Relaxed crystal structures

Rb5ErBr8 (C2/m), relaxed in r2SCAN+rVV10:
{"group": "C2/m", "cell": {"a": 13.665, "b": 10.758, "c": 10.17, "beta": 130.58}, "sites": [["Rb", "2a", 0, 0, 0], ["Rb", "4e", 0.25, 0.25, 0], ["Rb", "4i", 0.3726, 0, 0.5933], ["Er", "2c", 0, 0, 0.5], ["Br", "4i", 0.2571, 0, 0.7985], ["Br", "4i", 0.3122, 0, 0.2293], ["Br", "8j", 0.0583, 0.1746, 0.3558]]}

Rb2ZnBr4 (Pnma), relaxed in r2SCAN+rVV10:
{"group": "Pnma", "cell": {"a": 9.671, "b": 7.496, "c": 13.202}, "sites": [["Rb", "4c", 0.6223, 0.25, 0.4162], ["Rb", "4c", 0.4793, 0.25, 0.8293], ["Zn", "4c", 0.226, 0.25, 0.4237], ["Br", "4c", 0.9797, 0.25, 0.4083], ["Br", "4c", 0.3151, 0.25, 0.5944], ["Br", "8d", 0.3252, 0.9922, 0.3452]]}

Rb2ZnI4 (P21/m), relaxed in r2SCAN+rVV10:
{"group": "P2_1/m", "cell": {"a": 7.405, "b": 8.059, "c": 10.025, "beta": 94.82}, "sites": [["Rb", "2e", 0.6705, 0.25, 0.4661], ["Rb", "2e", 0.2308, 0.25, 0.9083], ["Zn", "2e", 0.1791, 0.25, 0.2847], ["I", "4f", 0.3654, -0.0085, 0.2202], ["I", "2e", 0.8693, 0.25, 0.1447], ["I", "2e", 0.1624, 0.25, 0.5449]]}

Rb3Tl4Br7 (Cmmm), relaxed in r2SCAN+rVV10:
{"group": "Cmmm", "cell": {"a": 39.597, "b": 5.663, "c": 4.008}, "sites": [["Rb", "2a", 0, 0, 0], ["Rb", "4g", 0.287, 0, 0], ["Tl", "4g", 0.1413, 0, 0], ["Tl", "4g", 0.4283, 0, 0], ["Br", "2c", 0.5, 0, 0.5], ["Br", "4h", 0.0722, 0, 0.5], ["Br", "4h", 0.2131, 0, 0.5], ["Br", "4h", 0.3592, 0, 0.5]]}

Rb2MgI4 (P21/m), relaxed in r2SCAN+rVV10:
{"group": "P2_1/m", "cell": {"a": 7.935, "b": 8.173, "c": 10.137, "beta": 109.02}, "sites": [["Rb", "2e", 0.2084, 0.25, 0.0462], ["Rb", "2e", 0.2741, 0.25, 0.5749], ["Mg", "2e", 0.7852, 0.25, 0.2066], ["I", "2e", 0.5788, 0.25, 0.3728], ["I", "2e", 0.6065, 0.25, 0.9273], ["I", "4f", 0.0149, 0.5069, 0.2691]]}

Rb2BeI4 (P21/m), relaxed in r2SCAN+rVV10:
{"group": "P2_1/m", "cell": {"a": 7.413, "b": 7.87, "c": 10.24, "beta": 109.67}, "sites": [["Rb", "2e", 0.1932, 0.25, 0.0331], ["Rb", "2e", 0.3238, 0.25, 0.5964], ["Be", "2e", 0.8181, 0.25, 0.2226], ["I", "2e", 0.5928, 0.25, 0.3482], ["I", "2e", 0.6538, 0.25, 0.9691], ["I", "4f", 0.0211, 0.4977, 0.2843]]}

CsRb3Mg2I8 (Pm), relaxed in r2SCAN+rVV10:
{"group": "Pm", "cell": {"a": 7.873, "b": 8.201, "c": 10.377, "beta": 109.6}, "sites": [["Cs", "1a", 0.205, 0, 0.042], ["Rb", "1a", 0.2946, 0, 0.5851], ["Rb", "1b", 0.8143, 0.5, 0.9638], ["Rb", "1b", 0.7175, 0.5, 0.4192], ["Mg", "1a", 0.8002, 0, 0.2185], ["Mg", "1b", 0.2168, 0.5, 0.7866], ["I", "1a", 0.5871, 0, 0.3756], ["I", "1a", 0.637, 0, 0.9403], ["I", "2c", 0.0269, 0.2595, 0.2838], ["I", "1b", 0.4419, 0.5, 0.6396], ["I", "1b", 0.39, 0.5, 0.0636], ["I", "2c", 0.9847, 0.245, 0.7195]]}

Rb2MgI4 (Pnma), no spin, relaxed in r2SCAN+rVV10:
{"group": "Pnma", "cell": {"a": 10.394, "b": 8.266, "c": 14.597}, "sites": [["Rb", "4c", 0.6087, 0.25, 0.4348], ["Rb", "4c", 0.4764, 0.25, 0.8269], ["Mg", "4c", 0.2163, 0.25, 0.4256], ["I", "4c", 0.9575, 0.25, 0.417], ["I", "4c", 0.3128, 0.25, 0.5987], ["I", "8d", 0.3273, 0.9917, 0.3441]]}

Rb2MgI4 (P21/m), relaxed in r2SCAN:
{"group": "P2_1/m", "cell": {"a": 8.156, "b": 8.321, "c": 10.177, "beta": 108.65}, "sites": [["Rb", "2e", 0.2125, 0.25, 0.0498], ["Rb", "2e", 0.2697, 0.25, 0.5707], ["Mg", "2e", 0.7796, 0.25, 0.2034], ["I", "2e", 0.5804, 0.25, 0.3722], ["I", "2e", 0.5997, 0.25, 0.9271], ["I", "4f", 0.0031, 0.5037, 0.264]]}
